Relaxed structures from a DFT study of a neutral C atom on N's site in clean GaN(10-10), strained by +3.0% in its plane

They can include metastable forms and reference structures, such as a clean host or a free molecule. Learned potentials proposed many of the starting structures, and made any amorphous part.

A slab (CGa80H16N79, net moment 1 μB), relaxed in r2SCAN+rVV10 with the first 48 atoms held:
176
Lattice="13.0888 0 0 0 10.6586 0 0 0 25" pbc="T T F"
H 0 4.79 6
H 3.272 4.79 6
H 6.544 4.79 6
H 9.817 4.79 6
H 0 10.119 6
H 3.272 10.119 6
H 6.544 10.119 6
H 9.817 10.119 6
H 0 2.355 6.526
H 3.272 2.355 6.526
H 6.544 2.355 6.526
H 9.817 2.355 6.526
H 0 7.684 6.526
H 3.272 7.684 6.526
H 6.544 7.684 6.526
H 9.817 7.684 6.526
Ga 0 0 7.474
Ga 3.272 0 7.474
Ga 6.544 0 7.474
Ga 9.817 0 7.474
N 0 2.008 7.474
N 3.272 2.008 7.474
N 6.544 2.008 7.474
N 9.817 2.008 7.474
Ga 0 5.329 7.474
Ga 3.272 5.329 7.474
Ga 6.544 5.329 7.474
Ga 9.817 5.329 7.474
N 0 7.337 7.474
N 3.272 7.337 7.474
N 6.544 7.337 7.474
N 9.817 7.337 7.474
Ga 1.636 2.665 8.372
Ga 4.908 2.665 8.372
Ga 8.181 2.665 8.372
Ga 11.453 2.665 8.372
N 1.636 4.672 8.372
N 4.908 4.672 8.372
N 8.181 4.672 8.372
N 11.453 4.672 8.372
Ga 1.636 7.994 8.372
Ga 4.908 7.994 8.372
Ga 8.181 7.994 8.372
Ga 11.453 7.994 8.372
N 1.636 10.002 8.372
N 4.908 10.002 8.372
N 8.181 10.002 8.372
N 11.453 10.002 8.372
N 1.637 1.984 10.19
N 4.908 1.984 10.19
N 8.18 1.984 10.19
N 11.453 1.984 10.191
Ga 1.637 5.312 10.193
Ga 4.908 5.312 10.193
Ga 8.179 5.312 10.193
Ga 11.453 5.312 10.193
N 1.637 7.313 10.19
N 4.908 7.313 10.19
N 8.18 7.313 10.19
N 11.453 7.312 10.19
Ga 1.636 10.641 10.192
Ga 4.908 10.641 10.193
Ga 8.18 10.641 10.192
Ga 11.453 10.642 10.192
Ga 0.001 2.662 11.074
Ga 3.273 2.662 11.075
Ga 6.544 2.662 11.075
Ga 9.816 2.662 11.074
N 0.001 4.648 11.072
N 3.273 4.648 11.075
N 6.543 4.648 11.075
N 9.815 4.648 11.072
Ga 0 7.991 11.073
Ga 3.273 7.991 11.074
Ga 6.544 7.991 11.074
Ga 9.816 7.991 11.073
N 0 9.978 11.07
N 3.272 9.978 11.072
N 6.544 9.978 11.072
N 9.817 9.978 11.07
N 0.001 1.983 12.907
N 3.273 1.983 12.909
N 6.543 1.983 12.909
N 9.815 1.983 12.907
Ga 0.002 5.317 12.902
Ga 3.274 5.317 12.905
Ga 6.542 5.317 12.905
Ga 9.815 5.317 12.902
N 0 7.312 12.906
N 3.273 7.312 12.908
N 6.544 7.312 12.908
N 9.816 7.312 12.906
Ga 0 10.647 12.899
Ga 3.272 10.646 12.901
Ga 6.544 10.646 12.901
Ga 9.817 10.647 12.899
Ga 1.638 2.662 13.773
Ga 4.908 2.663 13.775
Ga 8.179 2.662 13.773
Ga 11.453 2.662 13.769
N 1.639 4.649 13.77
N 4.908 4.65 13.776
N 8.177 4.649 13.77
N 11.453 4.649 13.761
Ga 1.636 7.991 13.77
Ga 4.908 7.991 13.774
Ga 8.181 7.991 13.77
Ga 11.453 7.992 13.768
N 1.635 9.978 13.763
N 4.908 9.978 13.764
N 8.181 9.978 13.763
N 11.453 9.979 13.762
N 1.638 1.982 15.618
N 4.908 1.98 15.619
N 8.179 1.982 15.617
N 11.453 1.98 15.613
Ga 1.637 5.305 15.62
Ga 4.908 5.308 15.629
Ga 8.18 5.305 15.62
Ga 11.453 5.307 15.608
N 1.634 7.307 15.613
N 4.908 7.309 15.62
N 8.183 7.307 15.613
N 11.453 7.31 15.611
Ga 1.634 10.637 15.611
Ga 4.908 10.634 15.614
Ga 8.182 10.637 15.611
Ga 11.453 10.636 15.612
Ga -0.001 2.678 16.436
Ga 3.276 2.673 16.448
Ga 6.541 2.673 16.448
Ga 9.818 2.678 16.437
Ga 3.267 8.007 16.435
Ga 6.55 8.007 16.435
Ga 9.818 8.007 16.434
Ga 13.087 8.007 16.434
N 3.275 4.651 16.481
N 6.542 4.651 16.481
N 9.82 4.653 16.456
N 13.086 4.653 16.456
N 0 9.982 16.457
N 3.269 9.979 16.452
N 6.547 9.979 16.451
N 9.817 9.982 16.457
N 3.262 1.929 18.343
N 6.554 1.929 18.343
N 9.82 1.956 18.342
N 13.085 1.956 18.342
N 3.252 7.306 18.341
N 6.565 7.306 18.341
N 9.822 7.286 18.342
N 13.083 7.286 18.342
Ga 3.222 5.312 18.42
Ga 6.595 5.312 18.42
Ga 9.833 5.292 18.389
Ga 13.072 5.292 18.389
Ga 3.263 10.605 18.382
Ga 6.554 10.605 18.382
Ga 9.82 10.626 18.39
Ga 13.085 10.626 18.39
Ga 1.634 2.805 18.898
Ga 8.182 2.805 18.898
Ga 11.453 2.809 18.9
Ga 4.908 8.134 18.887
Ga 11.453 8.144 18.898
Ga 1.621 8.151 18.9
Ga 8.196 8.151 18.9
Ga 4.908 2.719 18.965
N 1.598 4.615 19.105
C 4.908 4.625 19.125
N 8.218 4.615 19.105
N 11.453 4.619 19.104
N 4.908 9.946 19.085
N 1.627 9.958 19.105
N 8.19 9.958 19.105
N 11.453 9.953 19.098

A slab (CGa80H16N79, net moment 1 μB), relaxed in r2SCAN+rVV10 with the first 48 atoms held:
176
Lattice="13.0888 0 0 0 10.6586 0 0 0 25" pbc="T T F"
H 0 4.79 6
H 3.272 4.79 6
H 6.544 4.79 6
H 9.817 4.79 6
H 0 10.119 6
H 3.272 10.119 6
H 6.544 10.119 6
H 9.817 10.119 6
H 0 2.355 6.526
H 3.272 2.355 6.526
H 6.544 2.355 6.526
H 9.817 2.355 6.526
H 0 7.684 6.526
H 3.272 7.684 6.526
H 6.544 7.684 6.526
H 9.817 7.684 6.526
Ga 0 0 7.474
Ga 3.272 0 7.474
Ga 6.544 0 7.474
Ga 9.817 0 7.474
N 0 2.008 7.474
N 3.272 2.008 7.474
N 6.544 2.008 7.474
N 9.817 2.008 7.474
Ga 0 5.329 7.474
Ga 3.272 5.329 7.474
Ga 6.544 5.329 7.474
Ga 9.817 5.329 7.474
N 0 7.337 7.474
N 3.272 7.337 7.474
N 6.544 7.337 7.474
N 9.817 7.337 7.474
Ga 1.636 2.665 8.372
Ga 4.908 2.665 8.372
Ga 8.181 2.665 8.372
Ga 11.453 2.665 8.372
N 1.636 4.672 8.372
N 4.908 4.672 8.372
N 8.181 4.672 8.372
N 11.453 4.672 8.372
Ga 1.636 7.994 8.372
Ga 4.908 7.994 8.372
Ga 8.181 7.994 8.372
Ga 11.453 7.994 8.372
N 1.636 10.002 8.372
N 4.908 10.002 8.372
N 8.181 10.002 8.372
N 11.453 10.002 8.372
N 1.636 1.983 10.19
N 4.908 1.984 10.19
N 8.181 1.984 10.19
N 11.453 1.984 10.19
Ga 1.636 5.312 10.193
Ga 4.907 5.312 10.192
Ga 8.18 5.312 10.192
Ga 11.453 5.312 10.193
N 1.636 7.313 10.19
N 4.908 7.313 10.19
N 8.18 7.313 10.19
N 11.453 7.313 10.19
Ga 1.636 10.641 10.193
Ga 4.908 10.641 10.193
Ga 8.181 10.641 10.193
Ga 11.454 10.641 10.193
Ga 0.001 2.661 11.075
Ga 3.272 2.66 11.075
Ga 6.544 2.661 11.073
Ga 9.817 2.661 11.074
N 0.001 4.648 11.074
N 3.272 4.648 11.072
N 6.544 4.648 11.072
N 9.816 4.648 11.074
Ga 0 7.992 11.074
Ga 3.272 7.992 11.074
Ga 6.544 7.992 11.072
Ga 9.817 7.992 11.072
N 0 9.978 11.073
N 3.272 9.978 11.073
N 6.544 9.978 11.072
N 9.817 9.978 11.072
N 0.001 1.984 12.907
N 3.272 1.982 12.906
N 6.544 1.984 12.906
N 9.818 1.984 12.908
Ga 0.001 5.318 12.903
Ga 3.27 5.318 12.9
Ga 6.542 5.319 12.898
Ga 9.819 5.318 12.901
N 0 7.312 12.907
N 3.272 7.312 12.908
N 6.544 7.312 12.906
N 9.817 7.312 12.906
Ga 0.002 10.648 12.904
Ga 3.271 10.646 12.904
Ga 6.543 10.648 12.902
Ga 9.819 10.647 12.902
Ga 1.639 2.657 13.78
Ga 4.904 2.657 13.775
Ga 8.18 2.659 13.768
Ga 11.457 2.661 13.774
N 1.64 4.648 13.771
N 4.908 4.648 13.765
N 8.176 4.649 13.768
N 11.452 4.65 13.767
Ga 1.635 7.994 13.773
Ga 4.908 7.995 13.769
Ga 8.181 7.994 13.766
Ga 11.453 7.994 13.77
N 1.635 9.978 13.768
N 4.909 9.979 13.766
N 8.181 9.979 13.765
N 11.453 9.98 13.767
N 1.636 1.98 15.612
N 4.909 1.979 15.61
N 8.184 1.983 15.614
N 11.455 1.983 15.617
Ga 1.626 5.307 15.616
Ga 4.901 5.313 15.601
Ga 8.191 5.311 15.607
Ga 11.456 5.307 15.615
N 1.63 7.306 15.616
N 4.913 7.308 15.614
N 8.181 7.31 15.613
N 11.451 7.311 15.613
Ga 1.642 10.637 15.625
Ga 4.897 10.634 15.622
Ga 8.183 10.638 15.613
Ga 11.458 10.64 15.618
Ga 6.541 2.653 16.436
Ga 9.822 2.677 16.436
Ga 3.268 8.009 16.43
Ga 6.547 8.021 16.426
Ga 9.82 8.012 16.435
Ga 13.086 8.016 16.439
Ga 3.268 2.641 16.507
Ga 0.008 2.668 16.458
N 6.534 4.644 16.461
N 13.087 4.65 16.465
N 3.282 4.658 16.465
N 9.814 4.657 16.464
N 0 9.989 16.467
N 3.271 9.96 16.46
N 6.547 9.99 16.461
N 9.817 9.986 16.461
N 9.819 1.963 18.344
Ga 6.63 5.333 18.334
N 3.268 7.275 18.341
N 6.565 7.291 18.334
N 9.818 7.294 18.344
N 13.069 7.285 18.333
C 3.251 1.932 18.429
N 6.576 1.962 18.354
N 13.071 1.972 18.363
Ga 3.188 5.31 18.352
Ga 9.828 5.304 18.395
Ga 13.067 5.302 18.393
Ga 0.009 10.632 18.412
Ga 3.262 10.617 18.427
Ga 6.543 10.612 18.401
Ga 9.821 10.629 18.393
Ga 4.904 2.705 18.915
Ga 8.199 2.816 18.895
Ga 11.45 2.815 18.903
Ga 1.62 8.114 18.905
Ga 4.909 8.12 18.886
Ga 8.193 8.156 18.9
Ga 11.453 8.153 18.901
Ga 1.631 2.827 18.961
N 4.932 4.629 18.951
N 8.193 4.629 19.116
N 11.442 4.626 19.111
N 1.6 4.663 19.132
N 1.623 9.909 19.113
N 4.918 9.914 19.099
N 8.186 9.962 19.105
N 11.451 9.961 19.104

A slab (CGa80H16N79, net moment 1 μB), relaxed in r2SCAN+rVV10 with the first 48 atoms held:
176
Lattice="13.0888 0 0 0 10.6586 0 0 0 25" pbc="T T F"
H 0 4.79 6
H 3.272 4.79 6
H 6.544 4.79 6
H 9.817 4.79 6
H 0 10.119 6
H 3.272 10.119 6
H 6.544 10.119 6
H 9.817 10.119 6
H 0 2.355 6.526
H 3.272 2.355 6.526
H 6.544 2.355 6.526
H 9.817 2.355 6.526
H 0 7.684 6.526
H 3.272 7.684 6.526
H 6.544 7.684 6.526
H 9.817 7.684 6.526
Ga 0 0 7.474
Ga 3.272 0 7.474
Ga 6.544 0 7.474
Ga 9.817 0 7.474
N 0 2.008 7.474
N 3.272 2.008 7.474
N 6.544 2.008 7.474
N 9.817 2.008 7.474
Ga 0 5.329 7.474
Ga 3.272 5.329 7.474
Ga 6.544 5.329 7.474
Ga 9.817 5.329 7.474
N 0 7.337 7.474
N 3.272 7.337 7.474
N 6.544 7.337 7.474
N 9.817 7.337 7.474
Ga 1.636 2.665 8.372
Ga 4.908 2.665 8.372
Ga 8.181 2.665 8.372
Ga 11.453 2.665 8.372
N 1.636 4.672 8.372
N 4.908 4.672 8.372
N 8.181 4.672 8.372
N 11.453 4.672 8.372
Ga 1.636 7.994 8.372
Ga 4.908 7.994 8.372
Ga 8.181 7.994 8.372
Ga 11.453 7.994 8.372
N 1.636 10.002 8.372
N 4.908 10.002 8.372
N 8.181 10.002 8.372
N 11.453 10.002 8.372
N 1.637 1.984 10.191
N 4.908 1.984 10.191
N 8.18 1.984 10.189
N 11.453 1.984 10.189
Ga 1.638 5.311 10.195
Ga 4.907 5.311 10.195
Ga 8.18 5.312 10.192
Ga 11.453 5.312 10.192
N 1.636 7.313 10.191
N 4.908 7.312 10.191
N 8.181 7.313 10.189
N 11.453 7.313 10.189
Ga 1.637 10.641 10.193
Ga 4.908 10.641 10.193
Ga 8.18 10.642 10.192
Ga 11.453 10.642 10.192
Ga 0.001 2.662 11.074
Ga 3.272 2.663 11.078
Ga 6.544 2.662 11.074
Ga 9.817 2.662 11.071
N 0 4.648 11.072
N 3.272 4.649 11.08
N 6.545 4.648 11.072
N 9.817 4.648 11.069
Ga 0 7.991 11.073
Ga 3.272 7.989 11.077
Ga 6.544 7.991 11.073
Ga 9.817 7.992 11.072
N -0.001 9.978 11.071
N 3.272 9.977 11.072
N 6.545 9.978 11.071
N 9.817 9.978 11.071
N 3.272 1.984 12.911
N 6.546 1.983 12.906
N 9.817 1.983 12.904
N 13.087 1.983 12.906
Ga 3.272 5.314 12.917
Ga 6.547 5.318 12.902
Ga 9.817 5.319 12.897
Ga 13.086 5.318 12.903
N 3.272 7.309 12.912
N 6.547 7.311 12.906
N 9.817 7.313 12.905
N 13.086 7.311 12.906
Ga 0 10.648 12.9
Ga 3.272 10.647 12.902
Ga 6.544 10.648 12.9
Ga 9.817 10.647 12.899
Ga 1.634 2.659 13.779
Ga 4.91 2.659 13.778
Ga 8.182 2.663 13.768
Ga 11.451 2.663 13.768
N 1.628 4.648 13.773
N 4.917 4.648 13.772
N 8.184 4.65 13.764
N 11.449 4.65 13.765
Ga 1.633 7.992 13.77
Ga 4.911 7.992 13.769
Ga 8.181 7.993 13.769
Ga 11.452 7.993 13.769
N 1.635 9.975 13.759
N 4.909 9.975 13.759
N 8.181 9.979 13.764
N 11.452 9.979 13.764
N 1.62 1.944 15.61
N 4.924 1.944 15.61
N 8.186 1.981 15.613
N 11.447 1.981 15.613
Ga 1.609 5.319 15.64
Ga 4.935 5.319 15.64
Ga 8.194 5.309 15.612
Ga 11.439 5.309 15.612
N 1.619 7.331 15.616
N 4.926 7.331 15.616
N 8.186 7.312 15.615
N 11.447 7.312 15.615
Ga 1.631 10.619 15.611
Ga 4.914 10.619 15.611
Ga 8.183 10.638 15.612
Ga 11.45 10.638 15.612
Ga 3.272 2.642 16.421
Ga 6.546 2.674 16.426
Ga 9.817 2.68 16.437
Ga 13.087 2.674 16.426
C 3.272 4.625 16.443
Ga 3.272 7.996 16.432
Ga 6.554 8.016 16.437
Ga 9.816 8.012 16.439
Ga 13.079 8.016 16.437
N 6.577 4.652 16.464
N 9.816 4.655 16.469
N 13.057 4.652 16.464
N 3.272 9.973 16.463
N 6.553 9.985 16.465
N 9.816 9.986 16.463
N 13.08 9.985 16.465
N -0.001 1.964 18.343
N 6.545 1.964 18.343
N 9.816 1.961 18.348
N 6.549 7.288 18.349
N 13.084 7.288 18.35
N 3.272 1.929 18.359
Ga 3.271 5.344 18.45
Ga 6.561 5.297 18.377
Ga 9.816 5.295 18.4
Ga 13.071 5.297 18.377
N 3.272 7.311 18.372
N 9.816 7.289 18.35
Ga 3.272 10.608 18.395
Ga 6.548 10.627 18.39
Ga 9.816 10.625 18.393
Ga 13.085 10.627 18.39
Ga 1.646 2.801 18.868
Ga 4.898 2.801 18.867
Ga 8.181 2.816 18.901
Ga 11.452 2.816 18.901
Ga 8.183 8.146 18.904
Ga 11.45 8.146 18.904
Ga 1.623 8.153 18.903
Ga 4.921 8.153 18.903
N 1.635 4.625 19.087
N 4.908 4.625 19.085
N 8.181 4.625 19.115
N 11.452 4.625 19.115
N 1.629 9.959 19.104
N 4.915 9.959 19.104
N 8.182 9.957 19.102
N 11.451 9.956 19.102

A slab (CGa80H16N79, net moment 1 μB), relaxed in r2SCAN+rVV10 with the first 48 atoms held:
176
Lattice="13.0888 0 0 0 10.6586 0 0 0 25" pbc="T T F"
H 0 4.79 6
H 3.272 4.79 6
H 6.544 4.79 6
H 9.817 4.79 6
H 0 10.119 6
H 3.272 10.119 6
H 6.544 10.119 6
H 9.817 10.119 6
H 0 2.355 6.526
H 3.272 2.355 6.526
H 6.544 2.355 6.526
H 9.817 2.355 6.526
H 0 7.684 6.526
H 3.272 7.684 6.526
H 6.544 7.684 6.526
H 9.817 7.684 6.526
Ga 0 0 7.474
Ga 3.272 0 7.474
Ga 6.544 0 7.474
Ga 9.817 0 7.474
N 0 2.008 7.474
N 3.272 2.008 7.474
N 6.544 2.008 7.474
N 9.817 2.008 7.474
Ga 0 5.329 7.474
Ga 3.272 5.329 7.474
Ga 6.544 5.329 7.474
Ga 9.817 5.329 7.474
N 0 7.337 7.474
N 3.272 7.337 7.474
N 6.544 7.337 7.474
N 9.817 7.337 7.474
Ga 1.636 2.665 8.372
Ga 4.908 2.665 8.372
Ga 8.181 2.665 8.372
Ga 11.453 2.665 8.372
N 1.636 4.672 8.372
N 4.908 4.672 8.372
N 8.181 4.672 8.372
N 11.453 4.672 8.372
Ga 1.636 7.994 8.372
Ga 4.908 7.994 8.372
Ga 8.181 7.994 8.372
Ga 11.453 7.994 8.372
N 1.636 10.002 8.372
N 4.908 10.002 8.372
N 8.181 10.002 8.372
N 11.453 10.002 8.372
N 1.632 1.983 10.185
N 4.908 1.983 10.186
N 8.184 1.983 10.185
N 11.453 1.984 10.19
Ga 1.637 5.312 10.193
Ga 4.908 5.312 10.194
Ga 8.179 5.312 10.193
Ga 11.453 5.312 10.194
N 1.636 7.313 10.19
N 4.908 7.313 10.191
N 8.181 7.313 10.19
N 11.453 7.313 10.19
Ga 1.637 10.643 10.194
Ga 4.908 10.642 10.195
Ga 8.179 10.643 10.194
Ga 11.453 10.642 10.194
Ga 0.001 2.66 11.074
Ga 3.271 2.66 11.071
Ga 6.546 2.66 11.071
Ga 9.815 2.66 11.074
N 0 4.648 11.074
N 3.271 4.648 11.071
N 6.546 4.648 11.071
N 9.816 4.648 11.074
Ga 0 7.991 11.073
Ga 3.272 7.992 11.075
Ga 6.544 7.992 11.075
Ga 9.816 7.991 11.073
N 0 9.978 11.074
N 3.272 9.977 11.074
N 6.545 9.977 11.074
N 9.816 9.978 11.074
N 3.263 1.981 12.889
N 6.554 1.981 12.889
N 9.818 1.984 12.908
N 13.087 1.984 12.908
Ga 0.002 5.317 12.903
Ga 3.274 5.316 12.901
Ga 6.543 5.316 12.901
Ga 9.815 5.317 12.903
N -0.001 7.313 12.908
N 3.267 7.31 12.907
N 6.55 7.31 12.907
N 9.817 7.312 12.908
Ga 3.28 10.65 12.908
Ga 6.537 10.65 12.908
Ga 0.002 10.65 12.903
Ga 9.815 10.65 12.903
Ga 4.908 2.649 13.8
Ga 1.642 2.653 13.775
Ga 8.174 2.653 13.775
Ga 11.453 2.662 13.771
N 1.637 4.646 13.771
N 8.18 4.646 13.771
N 4.908 4.665 13.76
N 11.453 4.651 13.769
Ga 1.636 7.995 13.769
Ga 4.908 7.98 13.77
Ga 8.18 7.995 13.769
Ga 11.453 7.994 13.768
N 4.908 9.95 13.767
N 1.636 9.981 13.771
N 8.18 9.981 13.771
N 11.453 9.98 13.768
Ga 4.908 0 15.621
N 1.61 1.983 15.626
C 4.908 1.978 15.648
N 8.207 1.983 15.626
N 11.453 1.984 15.619
Ga 1.625 5.313 15.614
Ga 4.908 5.289 15.616
Ga 8.192 5.313 15.614
Ga 11.453 5.312 15.614
N 1.627 7.31 15.615
N 4.908 7.298 15.621
N 8.19 7.31 15.615
N 11.453 7.314 15.616
Ga 1.637 10.641 15.621
Ga 8.179 10.641 15.621
Ga 11.453 10.643 15.614
Ga 3.272 2.671 16.427
Ga 6.544 2.671 16.426
Ga 9.823 2.68 16.439
Ga 13.082 2.68 16.439
Ga 3.269 7.996 16.431
Ga 6.547 7.995 16.431
Ga 9.819 8.013 16.433
Ga 13.087 8.014 16.434
N 3.252 4.674 16.474
N 6.564 4.674 16.474
N 9.822 4.657 16.467
N 13.083 4.657 16.467
N 3.259 9.955 16.472
N 6.558 9.955 16.472
N 9.82 9.987 16.466
N 13.085 9.987 16.466
N 9.82 7.29 18.347
N 13.085 7.29 18.347
N 3.244 1.952 18.4
N 6.573 1.952 18.4
N 9.823 1.963 18.357
N 13.083 1.963 18.357
Ga 3.254 5.305 18.383
Ga 6.562 5.304 18.383
Ga 9.826 5.3 18.389
Ga 13.08 5.3 18.39
N 3.27 7.287 18.358
N 6.546 7.287 18.358
Ga 3.265 10.628 18.387
Ga 6.551 10.629 18.387
Ga 9.821 10.63 18.392
Ga 13.085 10.63 18.393
Ga 1.628 2.81 18.919
Ga 4.908 2.773 18.852
Ga 8.189 2.809 18.918
Ga 11.453 2.817 18.908
Ga 1.632 8.14 18.895
Ga 4.908 8.143 18.886
Ga 8.184 8.139 18.893
Ga 11.453 8.145 18.899
N 4.908 4.608 19.038
N 1.627 4.631 19.102
N 8.189 4.631 19.101
N 11.453 4.629 19.111
N 1.63 9.951 19.1
N 4.908 9.956 19.084
N 8.186 9.951 19.098
N 11.453 9.956 19.106

A slab (CGa80H16N79, net moment 1 μB), relaxed in r2SCAN+rVV10 with the first 48 atoms held:
176
Lattice="13.0888 0 0 0 10.6586 0 0 0 25" pbc="T T F"
H 0 4.79 6
H 3.272 4.79 6
H 6.544 4.79 6
H 9.817 4.79 6
H 0 10.119 6
H 3.272 10.119 6
H 6.544 10.119 6
H 9.817 10.119 6
H 0 2.355 6.526
H 3.272 2.355 6.526
H 6.544 2.355 6.526
H 9.817 2.355 6.526
H 0 7.684 6.526
H 3.272 7.684 6.526
H 6.544 7.684 6.526
H 9.817 7.684 6.526
Ga 0 0 7.474
Ga 3.272 0 7.474
Ga 6.544 0 7.474
Ga 9.817 0 7.474
N 0 2.008 7.474
N 3.272 2.008 7.474
N 6.544 2.008 7.474
N 9.817 2.008 7.474
Ga 0 5.329 7.474
Ga 3.272 5.329 7.474
Ga 6.544 5.329 7.474
Ga 9.817 5.329 7.474
N 0 7.337 7.474
N 3.272 7.337 7.474
N 6.544 7.337 7.474
N 9.817 7.337 7.474
Ga 1.636 2.665 8.372
Ga 4.908 2.665 8.372
Ga 8.181 2.665 8.372
Ga 11.453 2.665 8.372
N 1.636 4.672 8.372
N 4.908 4.672 8.372
N 8.181 4.672 8.372
N 11.453 4.672 8.372
Ga 1.636 7.994 8.372
Ga 4.908 7.994 8.372
Ga 8.181 7.994 8.372
Ga 11.453 7.994 8.372
N 1.636 10.002 8.372
N 4.908 10.002 8.372
N 8.181 10.002 8.372
N 11.453 10.002 8.372
N 1.637 1.981 10.195
N 4.907 1.981 10.196
N 8.183 1.979 10.185
N 11.45 1.979 10.185
Ga 1.625 5.319 10.192
Ga 4.92 5.319 10.192
Ga 8.183 5.31 10.193
Ga 11.451 5.31 10.193
N 1.632 7.312 10.189
N 4.913 7.312 10.189
N 8.182 7.31 10.188
N 11.452 7.31 10.188
Ga 1.642 10.634 10.202
Ga 4.902 10.634 10.202
Ga 8.181 10.638 10.194
Ga 11.452 10.638 10.194
Ga 3.272 2.712 11.056
Ga 6.555 2.655 11.077
Ga 9.817 2.657 11.074
Ga 13.079 2.655 11.076
N 6.548 4.642 11.07
N 9.817 4.644 11.071
N 13.086 4.642 11.07
N 3.272 4.672 11.059
Ga 3.272 7.974 11.081
Ga 6.548 7.99 11.076
Ga 9.817 7.987 11.075
Ga 13.085 7.99 11.076
N 0 9.976 11.071
N 3.272 9.953 11.072
N 6.545 9.976 11.071
N 9.817 9.973 11.071
C 3.273 1.939 12.941
N 6.585 1.971 12.903
N 9.817 1.973 12.903
N 13.048 1.971 12.903
Ga 3.273 5.303 12.912
Ga 6.555 5.314 12.901
Ga 9.817 5.312 12.902
Ga 13.079 5.314 12.9
N 3.272 7.293 12.912
N 6.554 7.301 12.903
N 9.817 7.305 12.906
N 13.079 7.301 12.903
Ga -0.001 10.632 12.907
Ga 3.272 10.612 12.928
Ga 6.545 10.632 12.907
Ga 9.817 10.638 12.902
Ga 1.594 2.661 13.738
Ga 4.951 2.661 13.739
Ga 8.196 2.654 13.774
Ga 11.438 2.654 13.774
N 8.186 4.64 13.767
N 11.447 4.64 13.767
N 1.619 4.655 13.765
N 4.926 4.655 13.765
Ga 1.628 7.964 13.776
Ga 4.917 7.964 13.776
Ga 8.183 7.983 13.774
Ga 11.45 7.983 13.774
N 1.619 9.929 13.771
N 4.926 9.929 13.771
N 8.185 9.967 13.767
N 11.449 9.967 13.767
N 1.628 1.965 15.604
N 4.917 1.965 15.605
N 8.187 1.968 15.618
N 11.447 1.968 15.618
Ga 1.633 5.292 15.617
Ga 4.912 5.292 15.617
Ga 8.183 5.295 15.617
Ga 11.451 5.295 15.617
N 1.634 7.291 15.624
N 4.911 7.291 15.624
N 8.182 7.298 15.618
N 11.452 7.298 15.618
Ga 1.633 10.616 15.605
Ga 4.912 10.616 15.605
Ga 8.183 10.623 15.616
Ga 11.451 10.623 15.616
Ga 3.273 2.661 16.414
Ga 6.551 2.665 16.436
Ga 9.817 2.666 16.446
Ga 13.083 2.665 16.435
Ga 0 7.994 16.442
Ga 3.273 7.993 16.437
Ga 6.545 7.994 16.442
Ga 9.817 7.994 16.443
N 3.272 4.636 16.453
N 6.548 4.639 16.462
N 9.817 4.641 16.464
N 13.085 4.638 16.462
N 3.272 9.969 16.453
N 6.548 9.97 16.462
N 9.817 9.969 16.464
N 13.086 9.97 16.462
N 0 1.941 18.342
N 3.272 1.94 18.329
N 6.545 1.941 18.343
N -0.001 7.27 18.35
N 3.272 7.27 18.346
N 6.546 7.27 18.35
N 9.817 1.941 18.352
Ga 0 5.276 18.394
Ga 3.273 5.275 18.387
Ga 6.545 5.276 18.394
Ga 9.817 5.277 18.397
N 9.817 7.271 18.351
Ga 0.001 10.605 18.391
Ga 3.273 10.605 18.383
Ga 6.544 10.605 18.391
Ga 9.817 10.606 18.396
Ga 1.639 2.794 18.889
Ga 4.906 2.794 18.889
Ga 8.18 2.795 18.904
Ga 11.454 2.795 18.904
Ga 1.637 8.124 18.901
Ga 4.908 8.124 18.901
Ga 8.18 8.125 18.905
Ga 11.453 8.125 18.905
N 1.638 4.604 19.092
N 4.908 4.604 19.093
N 8.181 4.605 19.101
N 11.453 4.605 19.1
N 1.638 9.935 19.093
N 4.907 9.935 19.093
N 8.18 9.936 19.1
N 11.454 9.936 19.1
